Relaxed crystal structures

MgBeSi2N4 (Pmn21), relaxed in r2SCAN:
{"group": "Pmn2_1", "cell": {"a": 5.896, "b": 5.292, "c": 4.813}, "sites": [["Si", "4b", 0.2493, 0.3414, 0], ["Mg", "2a", 0.5, 0.845, 0.9863], ["Be", "2a", 0, 0.8124, -0.0001], ["N", "4b", 0.2272, 0.644, 0.8612], ["N", "2a", 0, 0.1623, 0.922], ["N", "2a", 0.5, 0.2095, 0.867]]}

MgAlSiN3 (P21), relaxed in r2SCAN:
{"group": "P2_1", "cell": {"a": 5.459, "b": 4.903, "c": 5.46, "beta": 120.16}, "sites": [["Al", "2a", -0.0041, 0.01, 0.3304], ["Si", "2a", 0.3337, 0.0074, -0.0048], ["Mg", "2a", 0.67, -0.0048, 0.6708], ["N", "2a", 0.9517, 0.3914, 0.3198], ["N", "2a", 0.3515, 0.3667, 0.9682], ["N", "2a", 0.6975, 0.4271, 0.7153]]}

Mg3Al4Si3N10 (P1), relaxed in r2SCAN:
{"group": "P1", "cell": {"a": 8.347, "b": 5.31, "c": 5.018, "alpha": 89.89, "beta": 90.06, "gamma": 108.63}, "sites": [["Al", "1a", 0, 0.333, 0], ["Si", "1a", 0.1985, 0.9157, 0.0056], ["Si", "1a", 0.394, 0.5219, 0.0038], ["Mg", "1a", 0.5955, 0.1287, 0.9918], ["Mg", "1a", 0.7966, 0.7372, 0.9913], ["Al", "1a", -0.0044, 0.6656, 0.4994], ["Mg", "1a", 0.1939, 0.26, 0.4902], ["Al", "1a", 0.3994, 0.8564, 0.4953], ["Al", "1a", 0.5983, 0.4724, 0.5024], ["Si", "1a", 0.7965, 0.0735, 0.509], ["N", "1a", 0.9706, 0.3219, 0.3725], ["N", "1a", 0.1995, 0.8979, 0.3535], ["N", "1a", 0.4097, 0.5391, 0.3499], ["N", "1a", 0.6046, 0.1269, 0.4129], ["N", "1a", 0.7992, 0.7539, 0.4124], ["N", "1a", 0.0225, 0.679, 0.8759], ["N", "1a", 0.2074, 0.2485, 0.9183], ["N", "1a", 0.3711, 0.8255, 0.8787], ["N", "1a", 0.5688, 0.4783, 0.8696], ["N", "1a", 0.8142, 0.1004, 0.8488]]}

Mg3Be2Si5N10 (P1), relaxed in r2SCAN:
{"group": "P1", "cell": {"a": 8.065, "b": 5.234, "c": 4.854, "alpha": 90.01, "beta": 90.04, "gamma": 109.34}, "sites": [["Si", "1a", 0, 0.325, 0], ["Si", "1a", 0.1828, 0.9186, 0.0188], ["Si", "1a", 0.3882, 0.5267, -0.0003], ["Mg", "1a", 0.6012, 0.1425, 0.9854], ["Be", "1a", 0.788, 0.7427, 0.001], ["Mg", "1a", 0.9808, 0.6617, 0.4877], ["Be", "1a", 0.1928, 0.2472, 0.479], ["Mg", "1a", 0.3918, 0.8656, 0.4883], ["Si", "1a", 0.59, 0.4827, 0.4954], ["Si", "1a", 0.8038, 0.0746, 0.4959], ["N", "1a", -0.0046, 0.2966, 0.3576], ["N", "1a", 0.1877, 0.9532, 0.3613], ["N", "1a", 0.3937, 0.4921, 0.3563], ["N", "1a", 0.626, 0.181, 0.4189], ["N", "1a", 0.7612, 0.7516, 0.3621], ["N", "1a", -0.0092, 0.6487, 0.9168], ["N", "1a", 0.1954, 0.2573, 0.876], ["N", "1a", 0.3654, 0.8345, 0.9122], ["N", "1a", 0.5832, 0.5123, 0.8557], ["N", "1a", 0.8263, 0.0687, 0.8558]]}

MgBe2Al2N4 (P-3m1), relaxed in PBEsol:
{"group": "P-3m1", "cell": {"a": 2.996, "c": 10.26}, "sites": [["Mg", "1a", 0, 0, 0], ["Al", "2d", "1/3", "2/3", 0.779], ["Be", "2d", "1/3", "2/3", 0.4331], ["N", "2d", "1/3", "2/3", 0.1366], ["N", "2d", "1/3", "2/3", 0.604]]}
